Relaxed crystal structures

Mg3Pt2Al (Fd-3m), relaxed in r2SCAN:
{"group": "Fd-3m", "origin": 2, "cell": {"a": 11.81}, "sites": [["Mg", "48f", 0.4271, 0.125, 0.125], ["Pt", "32e", 0.2154, 0.2154, 0.2154], ["Al", "16c", 0, 0, 0]]}

Ca3Pt2Ga (Fd-3m), relaxed in r2SCAN:
{"group": "Fd-3m", "origin": 2, "cell": {"a": 12.89}, "sites": [["Ca", "48f", 0.4171, 0.125, 0.125], ["Pt", "32e", 0.2078, 0.2078, 0.2078], ["Ga", "16c", 0, 0, 0]]}

Ca3Pt2Al (Fd-3m), relaxed in r2SCAN:
{"group": "Fd-3m", "origin": 2, "cell": {"a": 12.873}, "sites": [["Ca", "48f", 0.4198, 0.125, 0.125], ["Pt", "32e", 0.2067, 0.2067, 0.2067], ["Al", "16c", 0, 0, 0]]}

Ca3Pt2Ga (Fd-3m), relaxed in PBEsol:
{"group": "Fd-3m", "origin": 2, "cell": {"a": 12.78}, "sites": [["Ca", "48f", 0.418, 0.125, 0.125], ["Pt", "32e", 0.2072, 0.2072, 0.2072], ["Ga", "16c", 0, 0, 0]]}

Mg3Pt2In (Fd-3m), relaxed in r2SCAN:
{"group": "Fd-3m", "origin": 2, "cell": {"a": 12.197}, "sites": [["Mg", "48f", 0.4261, 0.125, 0.125], ["Pt", "32e", 0.2255, 0.2255, 0.2255], ["In", "16c", 0, 0, 0]]}

Mg3Pt2Ga (Fd-3m), relaxed in r2SCAN:
{"group": "Fd-3m", "origin": 2, "cell": {"a": 11.839}, "sites": [["Mg", "48f", 0.4249, 0.125, 0.125], ["Pt", "32e", 0.2175, 0.2175, 0.2175], ["Ga", "16c", 0, 0, 0]]}

Ca3Pt2In (Fd-3m), relaxed in r2SCAN:
{"group": "Fd-3m", "origin": 2, "cell": {"a": 13.18}, "sites": [["Ca", "48f", 0.4204, 0.125, 0.125], ["Pt", "32e", 0.2142, 0.2142, 0.2142], ["In", "16c", 0, 0, 0]]}
